Relaxed crystal structures

As2S3 (P21), relaxed in r2SCAN+rVV10:
{"group": "P2_1", "cell": {"a": 10.853, "b": 4.552, "c": 5.471, "beta": 112.49}, "sites": [["As", "2a", 0.873, 0.8587, 0.8142], ["As", "2a", 0.5585, 0.862, 0.8135], ["S", "2a", 1.0104, 0.5093, 0.7641], ["S", "2a", 0.3983, 0.522, 0.7678], ["S", "2a", 0.7392, 0.5595, -0.0557]]}

As2Se3 (P21), relaxed in r2SCAN+rVV10:
{"group": "P2_1", "cell": {"a": 12.022, "b": 4.382, "c": 5.755, "beta": 116.03}, "sites": [["As", "2a", 0.8639, 0.864, 0.8584], ["As", "2a", 0.5808, 0.8703, 0.8619], ["Se", "2a", -0.0247, 0.4982, 0.7245], ["Se", "2a", 0.4069, 0.5196, 0.7239], ["Se", "2a", 0.7614, 0.5422, 1.0561]]}

RuAs4 (P21/c), relaxed in r2SCAN+rVV10:
{"group": "P2_1/c", "cell": {"a": 5.034, "b": 5.031, "c": 7.487, "beta": 99.78}, "sites": [["Ru", "2a", 0, 0, 0], ["As", "4e", 0.7999, 0.193, 0.2521], ["As", "4e", 0.63, 0.6621, 0.9153]]}

RuAs4 (P-1), relaxed in r2SCAN:
{"group": "P-1", "cell": {"a": 5.067, "b": 7.607, "c": 8.086, "alpha": 110.53, "beta": 90.6, "gamma": 100.81}, "sites": [["Ru", "1a", 0, 0, 0], ["Ru", "2i", 0.0603, 0.6221, 0.3287], ["As", "2i", 0.1585, 0.1626, 0.7861], ["As", "2i", 0.1892, 0.7034, 0.8757], ["As", "2i", 0.2623, 0.4266, 0.4538], ["As", "2i", 0.3295, 0.9079, 0.5578], ["As", "2i", 0.3859, 0.1628, 0.2242], ["As", "2i", 0.3962, 0.6304, 0.1074]]}

RuAs4 (C2/m), relaxed in r2SCAN+rVV10:
{"group": "C2/m", "cell": {"a": 10.438, "b": 3.883, "c": 5.022, "beta": 108.12}, "sites": [["Ru", "2a", 0, 0, 0], ["As", "4i", 0.2249, 0, 0.3314], ["As", "4i", 0.4407, 0, 0.2445]]}

PtSi2As2 (P21/c), relaxed in r2SCAN+rVV10:
{"group": "P2_1/c", "cell": {"a": 4.938, "b": 5.013, "c": 7.495, "beta": 100.49}, "sites": [["Pt", "2a", 0, 0, 0], ["As", "4e", 0.7799, 0.1787, 0.2542], ["Si", "4e", 0.6255, 0.6588, 0.924]]}

SbAsS3 (P21), relaxed in r2SCAN+rVV10:
{"group": "P2_1", "cell": {"a": 11.29, "b": 4.484, "c": 5.509, "beta": 109.4}, "sites": [["Sb", "2a", 0.8692, 0.885, 0.7796], ["As", "2a", 0.5593, 0.8282, 0.8119], ["S", "2a", 1.024, 0.5035, 0.7627], ["S", "2a", 0.4065, 0.4841, 0.7765], ["S", "2a", 0.7324, 0.534, -0.0729]]}

As2SeS2 (P21), relaxed in r2SCAN+rVV10:
{"group": "P2_1", "cell": {"a": 11.649, "b": 4.367, "c": 5.522, "beta": 115.12}, "sites": [["As", "2a", 0.8692, 0.86, 0.8408], ["As", "2a", 0.5712, 0.864, 0.845], ["S", "2a", 0.9889, 0.5091, 0.7476], ["S", "2a", 0.4092, 0.5224, 0.7479], ["Se", "2a", 0.7579, 0.5409, 0.0384]]}

As2TeS2 (P21), relaxed in r2SCAN+rVV10:
{"group": "P2_1", "cell": {"a": 12.25, "b": 4.385, "c": 5.456, "beta": 115.28}, "sites": [["As", "2a", 0.8738, 0.862, 0.8249], ["As", "2a", 0.5646, 0.8672, 0.835], ["S", "2a", 0.996, 0.5144, 0.7535], ["S", "2a", 0.4109, 0.5239, 0.749], ["Te", "2a", 0.7595, 0.5168, 0.0459]]}

As2Se2S (P21), relaxed in r2SCAN+rVV10:
{"group": "P2_1", "cell": {"a": 11.644, "b": 4.398, "c": 5.783, "beta": 116.6}, "sites": [["As", "2a", 0.8617, 0.863, 0.8655], ["As", "2a", 0.581, 0.8655, 0.8591], ["Se", "2a", 0.9693, 0.4951, 0.7177], ["Se", "2a", 0.4019, 0.5151, 0.7249], ["S", "2a", 0.757, 0.5574, 1.0349]]}

As2SeS2 (P21/c), relaxed in r2SCAN+rVV10:
{"group": "P2_1/c", "cell": {"a": 4.288, "b": 9.647, "c": 12.476, "beta": 109.67}, "sites": [["As", "4e", 0.0885, 0.1934, 0.231], ["As", "4e", 0.3686, 0.1772, 0.5146], ["Se", "4e", 0.0864, 0.6968, 0.6229], ["S", "4e", 0.1608, 0.102, 0.6513], ["S", "4e", 0.3933, 0.6243, 0.4021]]}

As2SeS2 (C2/m), relaxed in r2SCAN+rVV10:
{"group": "C2/m", "cell": {"a": 13.789, "b": 3.628, "c": 9.165, "beta": 95.61}, "sites": [["As", "4i", 0.1146, 0, 0.4293], ["As", "4i", 0.2962, 0, 0.867], ["S", "4i", 0.259, 0, 0.329], ["Se", "4i", 0.473, 0, 0.7157], ["S", "4i", 0.1424, 0, 0.9552]]}
